Relaxed structures from a DFT study of Hf(NMe2)4 adsorbed on bare monoclinic HfO2(001)

They can include metastable forms and reference structures, such as a clean host or a free molecule. Learned potentials proposed many of the starting structures, and made any amorphous part.

A slab (8 C, 24 H, 33 Hf, 4 N and 64 O atoms), relaxed in r2SCAN+rVV10 with the first 24 atoms held:
133
Lattice="10.179 0 0 0 10.3684 0 0 0 34" pbc="T T F"
O 4.043 3.686 5
O 9.132 3.686 5
O 4.043 8.87 5
O 9.132 8.87 5
O 1.29 1.035 5.263
O 6.38 1.035 5.263
O 1.29 6.219 5.263
O 6.38 6.219 5.263
Hf 2.806 4.949 5.895
Hf 7.896 4.949 5.895
Hf 2.806 10.133 5.895
Hf 7.896 10.133 5.895
Hf 0.106 2.399 6.099
Hf 5.196 2.399 6.099
Hf 0.106 7.583 6.099
Hf 5.196 7.583 6.099
O 1.55 3.67 6.667
O 6.64 3.67 6.667
O 1.55 8.854 6.667
O 6.64 8.854 6.667
O 3.633 1.3 6.998
O 8.723 1.3 6.998
O 3.633 6.484 6.998
O 8.723 6.484 6.998
O 3.933 3.966 7.579
O 9.018 3.969 7.565
O 3.917 9.154 7.602
O 9.011 9.152 7.604
O 0.878 1.587 7.991
O 5.963 1.59 7.974
O 0.866 6.787 7.999
O 5.966 6.783 7.99
Hf 2.481 2.8 8.458
Hf 7.57 2.792 8.456
Hf 2.457 8.002 8.476
Hf 7.553 7.997 8.486
Hf 4.748 0.24 8.819
Hf 9.841 0.231 8.832
Hf 4.758 5.412 8.819
Hf 9.807 5.42 8.803
O 1.215 4.179 9.25
O 6.335 4.178 9.277
O 1.199 9.315 9.344
O 6.297 9.326 9.319
O 3.217 1.312 9.71
O 8.281 1.274 9.679
O 3.175 6.49 9.722
O 8.246 6.471 9.749
O 8.723 3.856 10.12
O 3.613 3.864 10.155
O 3.538 9.002 10.232
O 8.644 8.981 10.23
O 5.604 1.025 10.613
O 0.487 1 10.673
O 0.4 6.178 10.698
O 5.517 6.18 10.684
Hf 2.053 4.999 11.011
Hf 7.184 4.968 11.078
Hf 7.135 10.132 11.097
Hf 2.005 10.07 11.158
Hf 4.408 2.419 11.432
Hf 9.561 2.515 11.461
Hf 4.25 7.514 11.523
Hf 9.333 7.509 11.583
O 6.058 3.557 11.907
O 1.071 3.566 11.951
O 5.708 8.919 12.001
O 0.642 8.837 12.06
O 8.047 1.299 12.244
O 2.92 1.216 12.299
O 2.762 6.334 12.359
O 7.725 6.468 12.419
O 8.518 3.922 12.751
O 3.543 3.738 12.895
O 3.004 9.032 12.94
O 8.111 9.118 12.87
O 5.315 1.557 13.289
O 0.183 1.72 13.338
O 5.091 6.709 13.377
O 10.067 6.751 13.502
Hf 6.99 2.675 13.646
Hf 1.963 2.614 13.725
Hf 6.501 8.082 13.817
Hf 4.075 0.144 13.927
Hf 9.104 0.268 13.877
Hf 1.306 8.081 14.003
Hf 3.74 5.399 14.093
Hf 8.472 5.515 14.306
O 6.888 4.311 14.725
O 0.378 9.648 14.701
O 1.892 4.295 14.811
O 5.391 9.341 14.824
O 2.866 1.292 14.938
O 7.857 1.333 14.89
O 2.648 6.855 14.91
H 9.837 3.103 15.05
O 7.604 7.065 15.084
C 9.676 3.444 16.073
N 9.644 4.924 16.15
N 3.997 5.098 16.229
H 3.739 2.995 16.339
H 8.724 3.019 16.395
Hf 1.641 5.663 16.367
H 4.665 7.102 16.445
H 5.413 3.553 16.539
N 0.968 7.74 16.49
H 9.033 7.884 16.544
H 1.934 9.638 16.548
H 0.281 2.999 16.699
H 3.038 8.258 16.73
C 4.365 3.784 16.763
H 5.872 5.883 16.838
C 4.806 6.121 16.905
H 9.891 9.363 16.946
C 2.045 8.631 16.976
C 9.908 8.275 17.059
H 7.824 4.827 17.248
C 8.842 5.212 17.372
H 8.781 6.274 17.571
H 4.249 3.767 17.853
H 1.958 3.121 18.006
H 4.532 6.194 17.968
H 9.829 8.06 18.134
H 1.995 8.751 18.067
H 9.29 4.719 18.239
N 1.701 5.192 18.359
C 1.793 3.823 18.828
H 1.487 7.127 19.152
H 0.873 3.515 19.349
H 2.624 3.689 19.536
C 1.573 6.093 19.483
H 0.678 5.861 20.083
H 2.438 6.026 20.159

A slab (8 C, 24 H, 33 Hf, 4 N and 64 O atoms), relaxed in r2SCAN+rVV10 with the first 24 atoms held:
133
Lattice="10.179 0 0 0 10.3684 0 0 0 34" pbc="T T F"
O 4.043 3.686 5
O 9.132 3.686 5
O 4.043 8.87 5
O 9.132 8.87 5
O 1.29 1.035 5.263
O 6.38 1.035 5.263
O 1.29 6.219 5.263
O 6.38 6.219 5.263
Hf 2.806 4.949 5.895
Hf 7.896 4.949 5.895
Hf 2.806 10.133 5.895
Hf 7.896 10.133 5.895
Hf 0.106 2.399 6.099
Hf 5.196 2.399 6.099
Hf 0.106 7.583 6.099
Hf 5.196 7.583 6.099
O 1.55 3.67 6.667
O 6.64 3.67 6.667
O 1.55 8.854 6.667
O 6.64 8.854 6.667
O 3.633 1.3 6.998
O 8.723 1.3 6.998
O 3.633 6.484 6.998
O 8.723 6.484 6.998
O 3.926 3.978 7.593
O 9.014 3.957 7.588
O 3.929 9.145 7.6
O 9.019 9.154 7.572
O 0.868 1.61 7.996
O 5.96 1.597 8.001
O 0.873 6.785 7.976
O 5.959 6.786 7.991
Hf 2.469 2.812 8.465
Hf 7.549 2.821 8.477
Hf 2.47 7.985 8.473
Hf 7.564 7.991 8.461
Hf 4.755 0.221 8.833
Hf 9.829 0.234 8.81
Hf 4.728 5.439 8.824
Hf 9.852 5.405 8.806
O 1.232 4.149 9.303
O 6.305 4.193 9.293
O 6.311 9.331 9.319
O 1.269 9.405 9.252
O 3.184 1.307 9.739
O 8.263 1.302 9.73
O 3.171 6.473 9.702
O 8.301 6.487 9.706
O 8.709 9.041 10.129
O 3.576 3.844 10.199
O 8.64 3.823 10.199
O 3.633 9.047 10.229
O 0.498 6.173 10.593
O 0.408 0.966 10.698
O 5.52 0.983 10.683
O 5.568 6.243 10.685
Hf 7.125 4.94 11.094
Hf 2.061 4.97 11.109
Hf 2.056 10.157 11.082
Hf 7.179 10.153 11.109
Hf 9.489 7.588 11.394
Hf 9.323 2.323 11.519
Hf 4.27 2.356 11.47
Hf 4.45 7.676 11.552
O 1.022 8.635 11.811
O 5.82 3.626 11.929
O 0.675 3.685 11.957
O 6.039 8.836 12.093
O 7.998 6.423 12.299
O 2.971 6.462 12.319
O 2.695 1.306 12.361
O 7.777 1.252 12.364
O 8.561 8.995 12.766
O 3.069 3.942 12.884
O 8.173 3.877 12.877
O 3.292 9.132 12.997
O 0.235 6.659 13.193
O 5.067 1.546 13.341
O 10.113 1.578 13.38
O 5.3 6.862 13.452
Hf 1.733 7.891 13.72
Hf 6.592 2.804 13.788
Hf 1.426 2.865 13.77
Hf 7.099 7.803 13.752
Hf 9.197 5.31 13.934
Hf 4.025 5.433 13.987
Hf 3.665 0.461 14.161
Hf 9.062 0.047 14.271
O 0.663 9.355 14.471
O 5.439 4.152 14.677
O 0.379 4.162 14.798
O 8.01 6.456 14.943
O 2.765 6.59 14.938
O 7.632 1.605 14.992
O 2.476 1.712 14.989
O 7.223 9.354 14.97
H 4.671 8.476 15.391
H 3.067 9.101 15.879
N 4.685 0.13 16.101
C 4.162 9.126 16.107
H 8.033 3.405 16.401
N 9.187 0.034 16.467
H 9.717 2.089 16.476
Hf 6.954 0.375 16.643
H 0.89 0.975 16.717
H 9.107 8.302 16.686
C 10.014 1.15 16.947
H 0.543 9.004 16.869
H 6.409 7.729 16.971
H 4.222 8.653 17.092
C 9.659 9.158 17.081
H 2.932 0.712 17.181
C 4.017 0.838 17.224
H 4.236 1.902 17.179
H 6.69 4.223 17.216
C 7.473 3.462 17.335
N 6.917 2.168 17.693
H 9.911 1.277 18.032
C 6.622 7.967 18.015
H 8.168 3.822 18.109
H 4.369 0.427 18.177
H 9.519 9.186 18.166
N 6.84 9.39 18.209
H 7.512 7.383 18.294
H 5.788 7.591 18.628
H 5.458 3.084 18.925
C 6.256 2.327 18.98
H 5.809 1.399 19.33
C 7.273 9.62 19.575
H 7.646 0.267 19.709
H 6.964 2.668 19.751
H 8.083 8.93 19.855
H 6.458 9.458 20.299

A slab (8 C, 24 H, 33 Hf, 4 N and 64 O atoms), relaxed in r2SCAN+rVV10 with the first 24 atoms held:
133
Lattice="10.179 0 0 0 10.3684 0 0 0 34" pbc="T T F"
O 4.043 3.686 5
O 9.132 3.686 5
O 4.043 8.87 5
O 9.132 8.87 5
O 1.29 1.035 5.263
O 6.38 1.035 5.263
O 1.29 6.219 5.263
O 6.38 6.219 5.263
Hf 2.806 4.949 5.895
Hf 7.896 4.949 5.895
Hf 2.806 10.133 5.895
Hf 7.896 10.133 5.895
Hf 0.106 2.399 6.099
Hf 5.196 2.399 6.099
Hf 0.106 7.583 6.099
Hf 5.196 7.583 6.099
O 1.55 3.67 6.667
O 6.64 3.67 6.667
O 1.55 8.854 6.667
O 6.64 8.854 6.667
O 3.633 1.3 6.998
O 8.723 1.3 6.998
O 3.633 6.484 6.998
O 8.723 6.484 6.998
O 3.924 3.957 7.588
O 9.016 3.978 7.593
O 9.02 9.145 7.599
O 3.93 9.154 7.571
O 0.871 1.597 8.001
O 5.957 1.609 7.997
O 0.87 6.785 7.99
O 5.963 6.784 7.976
Hf 2.46 2.82 8.477
Hf 7.558 2.811 8.465
Hf 2.476 7.99 8.46
Hf 7.561 7.985 8.473
Hf 4.74 0.233 8.81
Hf 9.846 0.22 8.834
Hf 4.763 5.404 8.805
Hf 9.818 5.439 8.824
O 6.321 4.147 9.303
O 1.215 4.191 9.293
O 1.222 9.329 9.32
O 6.359 9.405 9.252
O 3.173 1.3 9.732
O 8.274 1.306 9.739
O 3.213 6.487 9.705
O 8.261 6.473 9.702
O 3.62 9.04 10.128
O 3.55 3.821 10.2
O 8.665 3.842 10.199
O 8.723 9.046 10.228
O 5.589 6.171 10.592
O 0.431 0.981 10.683
O 5.497 0.965 10.699
O 0.479 6.241 10.685
Hf 2.034 4.937 11.094
Hf 7.149 4.968 11.11
Hf 2.09 10.15 11.11
Hf 7.146 10.156 11.082
Hf 4.401 7.587 11.392
Hf 4.233 2.321 11.521
Hf 9.36 2.354 11.47
Hf 9.539 7.673 11.55
O 6.113 8.633 11.809
O 0.729 3.625 11.93
O 5.763 3.685 11.959
O 0.95 8.834 12.093
O 2.91 6.42 12.296
O 8.061 6.459 12.319
O 2.688 1.248 12.368
O 7.784 1.304 12.361
O 3.471 8.992 12.762
O 3.082 3.872 12.878
O 8.158 3.94 12.885
O 8.381 9.13 12.996
O 5.325 6.656 13.19
O 10.156 1.544 13.341
O 5.022 1.578 13.382
O 0.212 6.858 13.451
Hf 2.011 7.797 13.749
Hf 6.822 7.889 13.719
Hf 1.501 2.801 13.791
Hf 6.516 2.862 13.77
Hf 4.111 5.305 13.932
Hf 9.115 5.431 13.988
Hf 8.755 0.458 14.161
Hf 3.97 0.045 14.27
O 5.748 9.351 14.468
O 0.349 4.15 14.68
O 5.47 4.16 14.799
O 2.922 6.449 14.94
O 7.855 6.589 14.938
O 2.531 1.602 15.002
O 7.565 1.708 14.989
O 2.139 9.348 14.966
H 9.75 8.476 15.386
H 8.149 9.106 15.878
N 9.773 0.128 16.1
C 9.244 9.126 16.104
H 2.9 3.399 16.449
N 4.103 0.038 16.468
H 4.607 2.099 16.466
Hf 1.866 0.353 16.648
H 5.974 1.003 16.708
H 4.052 8.306 16.692
C 4.917 1.166 16.941
H 1.302 7.687 16.901
H 5.657 9.032 16.871
H 9.304 8.651 17.088
C 4.592 9.171 17.084
H 8.022 0.715 17.181
C 9.107 0.837 17.224
H 9.332 1.9 17.182
H 1.559 4.181 17.299
C 2.356 3.43 17.393
N 1.823 2.122 17.735
C 1.531 7.902 17.947
H 4.815 1.297 18.026
H 9.456 0.424 18.177
H 3.056 3.786 18.163
H 2.427 7.312 18.197
H 4.455 9.199 18.169
N 1.75 9.32 18.172
H 0.708 7.509 18.564
C 1.177 2.245 19.034
H 0.373 2.997 19.006
H 0.741 1.306 19.366
C 2.185 9.516 19.543
H 2.567 0.157 19.699
H 1.892 2.572 19.804
H 2.99 8.814 19.806
H 1.37 9.344 20.263

A slab (8 C, 24 H, 33 Hf, 4 N and 64 O atoms), relaxed in r2SCAN+rVV10 with the first 24 atoms held:
133
Lattice="10.179 0 0 0 10.3684 0 0 0 34" pbc="T T F"
O 4.043 3.686 5
O 9.132 3.686 5
O 4.043 8.87 5
O 9.132 8.87 5
O 1.29 1.035 5.263
O 6.38 1.035 5.263
O 1.29 6.219 5.263
O 6.38 6.219 5.263
Hf 2.806 4.949 5.895
Hf 7.896 4.949 5.895
Hf 2.806 10.133 5.895
Hf 7.896 10.133 5.895
Hf 0.106 2.399 6.099
Hf 5.196 2.399 6.099
Hf 0.106 7.583 6.099
Hf 5.196 7.583 6.099
O 1.55 3.67 6.667
O 6.64 3.67 6.667
O 1.55 8.854 6.667
O 6.64 8.854 6.667
O 3.633 1.3 6.998
O 8.723 1.3 6.998
O 3.633 6.484 6.998
O 8.723 6.484 6.998
O 3.924 3.956 7.588
O 9.015 3.978 7.592
O 9.019 9.145 7.601
O 3.93 9.155 7.572
O 0.872 1.596 8
O 5.957 1.61 7.998
O 0.87 6.786 7.989
O 5.964 6.784 7.975
Hf 2.459 2.82 8.477
Hf 7.558 2.812 8.465
Hf 2.476 7.99 8.46
Hf 7.559 7.986 8.474
Hf 4.737 0.235 8.811
Hf 9.847 0.22 8.834
Hf 4.763 5.404 8.804
Hf 9.817 5.44 8.823
O 6.32 4.146 9.304
O 1.215 4.192 9.289
O 1.222 9.328 9.322
O 6.357 9.406 9.252
O 3.17 1.3 9.737
O 8.275 1.307 9.737
O 3.216 6.487 9.701
O 8.262 6.476 9.704
O 3.621 9.041 10.128
O 3.549 3.82 10.199
O 8.664 3.846 10.197
O 8.722 9.048 10.233
O 5.593 6.174 10.589
O 0.434 0.982 10.68
O 5.495 0.967 10.701
O 0.48 6.244 10.681
Hf 2.032 4.937 11.092
Hf 7.149 4.968 11.111
Hf 2.089 10.147 11.113
Hf 7.145 10.16 11.08
Hf 4.408 7.59 11.391
Hf 4.226 2.32 11.525
Hf 9.363 2.356 11.468
Hf 9.536 7.67 11.552
O 6.119 8.637 11.815
O 0.73 3.629 11.925
O 5.757 3.685 11.959
O 0.95 8.829 12.093
O 2.919 6.416 12.288
O 8.059 6.458 12.322
O 2.679 1.245 12.381
O 7.786 1.303 12.36
O 3.471 8.994 12.76
O 3.085 3.863 12.875
O 8.155 3.939 12.883
O 8.391 9.123 13.016
O 5.333 6.655 13.186
O 10.158 1.546 13.323
O 5.009 1.576 13.392
O 0.216 6.845 13.444
Hf 2.014 7.782 13.739
Hf 6.826 7.89 13.727
Hf 1.509 2.785 13.791
Hf 6.514 2.855 13.766
Hf 4.125 5.294 13.919
Hf 9.114 5.428 13.991
Hf 8.764 0.462 14.16
Hf 3.965 0.029 14.282
O 5.731 9.342 14.472
O 0.344 4.137 14.675
O 5.485 4.161 14.798
O 2.929 6.429 14.924
O 7.863 6.599 14.944
O 7.555 1.698 14.982
O 2.156 9.316 14.974
O 2.483 1.602 15.052
H 9.759 8.553 15.574
H 8.143 9.252 15.92
N 9.797 0.261 16.096
C 9.23 9.277 16.201
H 4.562 2.053 16.518
N 4.106 10.351 16.484
H 5.976 0.975 16.562
Hf 1.893 0.29 16.7
H 4.105 8.244 16.679
H 1.254 3.361 16.776
H 2.036 7.496 16.816
C 4.947 1.11 16.913
H 5.682 9.006 16.916
H 9.459 2.136 17.03
C 4.608 9.117 17.098
H 8.113 1.012 17.186
C 9.203 1.088 17.181
H 9.24 8.891 17.224
H 2.722 3.83 17.647
C 1.79 3.242 17.718
C 1.651 7.708 17.811
H 0.683 7.188 17.919
H 4.97 1.189 18.005
N 2.057 1.853 18.026
N 1.517 9.132 18.053
H 9.579 0.767 18.157
H 4.433 9.126 18.18
H 1.173 3.715 18.499
H 2.337 7.238 18.533
C 2.706 1.754 19.318
H 3.589 2.409 19.369
C 0.992 9.324 19.394
H 3.038 0.732 19.518
H 0.02 8.818 19.518
H 0.848 0.011 19.623
H 2.038 2.058 20.138
H 1.663 8.9 20.157

The free adsorbate (8 C, 24 H, 1 Hf and 4 N atoms), relaxed in r2SCAN+rVV10:
37
pbc="F F F"
Hf -0.012 0.041 -0.035
C 2.411 0.318 -1.943
N 1.77 -0.444 -0.891
C 2.597 -1.546 -0.448
H 3.38 0.728 -1.618
H 2.605 -0.302 -2.831
H 1.78 1.154 -2.253
H 2.802 -2.252 -1.266
H 2.105 -2.102 0.355
H 3.569 -1.202 -0.063
C -1.5 2.733 -0.893
N -0.392 2.015 -0.311
C 0.658 2.897 0.156
H -1.185 3.338 -1.756
H -2.266 2.035 -1.237
H -1.966 3.42 -0.17
H 1.497 2.321 0.569
H 0.309 3.577 0.948
H 1.065 3.518 -0.657
C -1.387 -2.009 -2.04
N -1.442 -1.089 -0.928
C -2.756 -1.049 -0.315
H -1.639 -3.035 -1.731
H -0.385 -2.021 -2.471
H -2.097 -1.73 -2.833
H -3.066 -2.037 0.057
H -2.766 -0.363 0.54
H -3.527 -0.706 -1.021
C 0.115 0.465 3.08
N -0.002 -0.433 1.953
C -0.146 -1.809 2.38
H 0.207 1.501 2.743
H -0.766 0.409 3.739
H 0.995 0.234 3.699
H -0.277 -2.472 1.519
H 0.735 -2.161 2.94
H -1.021 -1.944 3.034

A slab (8 C, 24 H, 33 Hf, 4 N and 64 O atoms), relaxed in r2SCAN+rVV10 with the first 24 atoms held:
133
Lattice="10.179 0 0 0 10.3684 0 0 0 34" pbc="T T F"
O 4.043 3.686 5
O 9.132 3.686 5
O 4.043 8.87 5
O 9.132 8.87 5
O 1.29 1.035 5.263
O 6.38 1.035 5.263
O 1.29 6.219 5.263
O 6.38 6.219 5.263
Hf 2.806 4.949 5.895
Hf 7.896 4.949 5.895
Hf 2.806 10.133 5.895
Hf 7.896 10.133 5.895
Hf 0.106 2.399 6.099
Hf 5.196 2.399 6.099
Hf 0.106 7.583 6.099
Hf 5.196 7.583 6.099
O 1.55 3.67 6.667
O 6.64 3.67 6.667
O 1.55 8.854 6.667
O 6.64 8.854 6.667
O 3.633 1.3 6.998
O 8.723 1.3 6.998
O 3.633 6.484 6.998
O 8.723 6.484 6.998
O 3.93 3.966 7.567
O 9.021 3.967 7.582
O 3.925 9.153 7.591
O 9.015 9.152 7.593
O 0.87 1.594 7.98
O 5.961 1.595 7.984
O 0.872 6.782 8.001
O 5.962 6.782 7.995
Hf 2.482 2.791 8.459
Hf 7.571 2.792 8.46
Hf 2.465 8.001 8.475
Hf 7.556 7.997 8.47
Hf 4.747 0.234 8.823
Hf 9.84 0.234 8.82
Hf 4.736 5.411 8.806
Hf 9.845 5.407 8.827
O 1.241 4.169 9.289
O 6.316 4.166 9.277
O 1.213 9.335 9.311
O 6.312 9.344 9.303
O 3.181 1.268 9.686
O 8.286 1.283 9.701
O 3.162 6.472 9.747
O 8.262 6.479 9.74
O 3.634 3.839 10.123
O 8.706 3.848 10.155
O 3.556 8.992 10.191
O 8.645 8.995 10.204
O 0.504 1.025 10.637
O 5.589 1.024 10.65
O 0.41 6.154 10.707
O 5.493 6.158 10.677
Hf 7.152 4.981 11.043
Hf 2.098 4.959 11.084
Hf 2.063 10.14 11.093
Hf 7.133 10.124 11.098
Hf 4.469 2.506 11.476
Hf 9.538 2.46 11.461
Hf 4.215 7.494 11.526
Hf 9.338 7.518 11.522
O 1.005 3.557 11.948
O 5.735 8.856 11.945
O 6.141 3.562 11.985
O 0.635 8.895 11.973
O 2.987 1.278 12.274
O 8.051 1.252 12.293
O 7.741 6.438 12.383
O 2.602 6.468 12.4
O 3.472 3.912 12.754
O 3.032 9.109 12.837
O 8.581 3.85 12.851
O 8.12 9.071 12.881
O 0.237 1.62 13.343
O 5.325 1.633 13.377
O 4.979 6.72 13.357
O 10.08 6.74 13.424
Hf 7.073 2.599 13.731
Hf 1.969 2.667 13.687
Hf 1.411 8.047 13.794
Hf 6.443 8.029 13.764
Hf 4.065 0.188 13.917
Hf 9.198 0.16 13.918
Hf 8.649 5.465 14.153
Hf 3.461 5.537 14.3
O 1.915 4.312 14.742
O 0.335 9.349 14.791
O 5.409 9.351 14.75
O 2.836 1.295 14.906
O 7.96 1.254 14.933
O 7.035 4.197 14.915
O 7.411 6.816 15.028
O 2.595 7.109 15.034
H 4.837 3.015 15.59
N 4.584 5.051 16.203
N 9.185 5.224 16.216
H 9.16 3.103 16.253
H 3.32 3.341 16.422
C 4.382 3.591 16.398
H 0.586 3.842 16.459
H 9.563 7.29 16.505
H 7.792 8.57 16.497
H 0.814 6.258 16.616
C 9.705 3.939 16.702
Hf 6.824 5.452 16.671
C 9.926 6.322 16.853
H 6.838 2.396 17.09
H 2.75 5.443 17.233
H 4.818 3.26 17.343
C 3.814 5.695 17.304
H 3.919 6.777 17.265
H 6.403 9.28 17.326
C 7.223 8.557 17.426
N 6.734 7.224 17.73
H 9.587 3.865 17.787
H 9.811 6.29 17.944
C 7.058 2.708 18.111
H 7.889 8.917 18.225
N 7.077 4.158 18.252
H 4.168 5.323 18.273
H 8.034 2.273 18.37
H 6.314 2.248 18.778
C 6.053 7.29 19.016
H 5.194 7.976 18.974
H 5.685 6.316 19.335
C 7.597 4.496 19.565
H 7.776 5.566 19.658
H 8.55 3.98 19.756
H 6.726 7.665 19.802
H 6.907 4.191 20.366

A slab (8 C, 24 H, 33 Hf, 4 N and 64 O atoms), relaxed in r2SCAN+rVV10 with the first 24 atoms held:
133
Lattice="10.179 0 0 0 10.3684 0 0 0 34" pbc="T T F"
O 4.043 3.686 5
O 9.132 3.686 5
O 4.043 8.87 5
O 9.132 8.87 5
O 1.29 1.035 5.263
O 6.38 1.035 5.263
O 1.29 6.219 5.263
O 6.38 6.219 5.263
Hf 2.806 4.949 5.895
Hf 7.896 4.949 5.895
Hf 2.806 10.133 5.895
Hf 7.896 10.133 5.895
Hf 0.106 2.399 6.099
Hf 5.196 2.399 6.099
Hf 0.106 7.583 6.099
Hf 5.196 7.583 6.099
O 1.55 3.67 6.667
O 6.64 3.67 6.667
O 1.55 8.854 6.667
O 6.64 8.854 6.667
O 3.633 1.3 6.998
O 8.723 1.3 6.998
O 3.633 6.484 6.998
O 8.723 6.484 6.998
O 3.931 3.968 7.582
O 9.019 3.966 7.567
O 3.925 9.152 7.593
O 9.015 9.153 7.591
O 0.872 1.595 7.984
O 5.96 1.594 7.981
O 0.872 6.782 7.996
O 5.962 6.783 8.001
Hf 2.482 2.792 8.46
Hf 7.572 2.791 8.459
Hf 2.467 7.997 8.47
Hf 7.555 8.001 8.475
Hf 4.751 0.234 8.82
Hf 9.837 0.234 8.823
Hf 4.755 5.407 8.827
Hf 9.825 5.411 8.806
O 1.226 4.166 9.277
O 6.33 4.169 9.289
O 1.223 9.344 9.304
O 6.303 9.336 9.311
O 3.196 1.283 9.701
O 8.27 1.268 9.686
O 3.172 6.479 9.74
O 8.252 6.471 9.747
O 8.723 3.839 10.123
O 3.616 3.848 10.156
O 3.556 8.995 10.204
O 8.645 8.992 10.192
O 5.593 1.025 10.637
O 0.499 1.024 10.651
O 0.403 6.157 10.677
O 5.499 6.154 10.707
Hf 2.063 4.981 11.043
Hf 7.188 4.959 11.084
Hf 2.043 10.124 11.098
Hf 7.152 10.14 11.093
Hf 4.449 2.459 11.462
Hf 9.558 2.506 11.476
Hf 4.248 7.518 11.522
Hf 9.305 7.494 11.526
O 6.094 3.557 11.948
O 0.646 8.855 11.945
O 1.051 3.562 11.985
O 5.725 8.895 11.973
O 2.962 1.252 12.293
O 8.077 1.277 12.275
O 2.651 6.438 12.383
O 7.691 6.467 12.401
O 8.561 3.912 12.755
O 8.121 9.109 12.838
O 3.491 3.85 12.852
O 3.03 9.071 12.881
O 5.325 1.619 13.343
O 0.235 1.634 13.379
O 4.99 6.74 13.424
O 10.068 6.72 13.357
Hf 1.983 2.599 13.732
Hf 7.058 2.667 13.687
Hf 1.353 8.029 13.764
Hf 6.5 8.047 13.794
Hf 4.108 0.16 13.918
Hf 9.154 0.188 13.917
Hf 3.56 5.465 14.153
Hf 8.549 5.537 14.3
O 7.003 4.312 14.742
O 5.423 9.349 14.791
O 0.319 9.35 14.75
O 2.87 1.253 14.934
O 7.924 1.294 14.906
O 1.946 4.196 14.916
O 2.322 6.816 15.028
O 7.683 7.108 15.034
H 9.923 3.017 15.576
N 9.673 5.051 16.201
N 4.094 5.223 16.217
H 4.064 3.102 16.251
H 8.412 3.339 16.422
C 9.474 3.589 16.391
H 5.671 3.836 16.455
H 4.474 7.288 16.51
H 2.703 8.572 16.498
H 5.904 6.254 16.618
C 4.612 3.935 16.7
Hf 1.734 5.454 16.672
C 4.837 6.319 16.856
H 1.76 2.394 17.097
H 7.839 5.436 17.233
H 9.918 3.253 17.331
C 8.903 5.689 17.305
H 9.005 6.771 17.269
H 1.312 9.283 17.322
C 2.132 8.56 17.425
N 1.641 7.227 17.729
H 4.495 3.861 17.785
H 4.723 6.284 17.947
C 1.97 2.712 18.119
H 2.795 8.922 18.226
N 1.988 4.162 18.254
H 9.257 5.316 18.273
H 2.943 2.278 18.389
H 1.22 2.255 18.781
C 0.956 7.294 19.013
H 0.096 7.977 18.968
H 0.591 6.319 19.332
C 2.506 4.506 19.567
H 2.686 5.576 19.655
H 3.459 3.991 19.761
H 1.626 7.671 19.8
H 1.815 4.204 20.368

A slab (32 Hf and 64 O atoms), relaxed in r2SCAN+rVV10 with the first 24 atoms held:
96
Lattice="10.179 0 0 0 10.3684 0 0 0 27" pbc="T T F"
O 4.043 3.686 5
O 9.132 3.686 5
O 4.043 8.87 5
O 9.132 8.87 5
O 1.29 1.035 5.263
O 6.38 1.035 5.263
O 1.29 6.219 5.263
O 6.38 6.219 5.263
Hf 2.806 4.949 5.895
Hf 7.896 4.949 5.895
Hf 2.806 10.133 5.895
Hf 7.896 10.133 5.895
Hf 0.106 2.399 6.099
Hf 5.196 2.399 6.099
Hf 0.106 7.583 6.099
Hf 5.196 7.583 6.099
O 1.55 3.67 6.667
O 6.64 3.67 6.667
O 1.55 8.854 6.667
O 6.64 8.854 6.667
O 3.633 1.3 6.998
O 8.723 1.3 6.998
O 3.633 6.484 6.998
O 8.723 6.484 6.998
O 3.936 3.969 7.559
O 9.026 3.969 7.559
O 3.924 9.152 7.596
O 9.014 9.152 7.596
O 0.868 1.592 7.987
O 5.957 1.593 7.987
O 0.874 6.781 7.999
O 5.963 6.781 7.999
Hf 2.491 2.784 8.444
Hf 7.581 2.784 8.444
Hf 2.467 7.996 8.477
Hf 7.556 7.996 8.477
Hf 4.753 0.228 8.83
Hf 9.843 0.228 8.83
Hf 4.745 5.406 8.813
Hf 9.835 5.406 8.814
O 1.235 4.161 9.275
O 6.324 4.162 9.274
O 1.223 9.337 9.313
O 6.312 9.337 9.312
O 3.179 1.264 9.695
O 8.269 1.263 9.694
O 3.168 6.472 9.753
O 8.258 6.472 9.753
O 3.626 3.826 10.09
O 8.715 3.826 10.09
O 3.563 8.987 10.205
O 8.652 8.987 10.205
O 0.485 1.012 10.663
O 5.575 1.012 10.663
O 0.41 6.158 10.695
O 5.5 6.158 10.695
Hf 2.09 4.935 11.043
Hf 7.179 4.935 11.043
Hf 2.062 10.139 11.103
Hf 7.151 10.139 11.103
Hf 4.434 2.485 11.464
Hf 9.524 2.485 11.465
Hf 4.26 7.516 11.526
Hf 9.35 7.516 11.526
O 0.97 3.589 11.957
O 6.059 3.589 11.956
O 0.645 8.868 11.957
O 5.735 8.868 11.957
O 2.936 1.296 12.29
O 8.026 1.296 12.29
O 2.592 6.467 12.401
O 7.681 6.467 12.401
O 3.395 3.949 12.682
O 8.484 3.949 12.682
O 3.013 9.131 12.866
O 8.102 9.131 12.866
O 0.171 1.71 13.388
O 5.261 1.71 13.387
O 4.98 6.747 13.428
O 10.07 6.747 13.429
Hf 1.946 2.684 13.72
Hf 7.036 2.684 13.72
Hf 1.346 8.118 13.829
Hf 6.436 8.118 13.829
Hf 4.039 0.237 13.945
Hf 9.128 0.237 13.945
Hf 3.337 5.62 14.105
Hf 8.427 5.62 14.105
O 2.034 4.284 14.84
O 7.123 4.284 14.84
O 0.302 9.435 14.787
O 5.392 9.435 14.787
O 2.794 1.32 14.926
O 7.883 1.32 14.926
O 2.522 7.102 15.03
O 7.611 7.102 15.03

The free adsorbate (8 C, 24 H, 1 Hf and 4 N atoms), relaxed in r2SCAN+rVV10:
37
pbc="F F F"
Hf -0.032 0.007 -0.033
C 0.374 3.16 -0.017
N -0.292 1.963 0.441
C -1.267 2.242 1.478
H -0.338 3.882 -0.443
H 0.898 3.673 0.804
H 1.108 2.914 -0.785
H -0.807 2.723 2.355
H -1.74 1.317 1.827
H -2.067 2.906 1.12
C -1.515 -2.042 -1.545
N -1.666 -0.707 -1.002
C -2.965 -0.142 -1.281
H -0.51 -2.434 -1.339
H -2.237 -2.75 -1.112
H -1.648 -2.059 -2.637
H -3.775 -0.751 -0.852
H -3.153 -0.07 -2.363
H -3.04 0.863 -0.862
C 2.954 -0.271 -0.779
N 1.595 -0.12 -1.252
C 1.523 -0.165 -2.698
H 2.989 -0.248 0.313
H 3.604 0.535 -1.152
H 3.399 -1.224 -1.104
H 0.488 -0.069 -3.036
H 2.102 0.65 -3.158
H 1.922 -1.11 -3.098
C 1.13 -0.457 2.743
N 0.296 -1.021 1.702
C -0.24 -2.307 2.086
H 1.495 0.534 2.454
H 0.579 -0.341 3.689
H 2.008 -1.088 2.953
H -0.879 -2.712 1.297
H 0.557 -3.041 2.283
H -0.848 -2.239 3.001
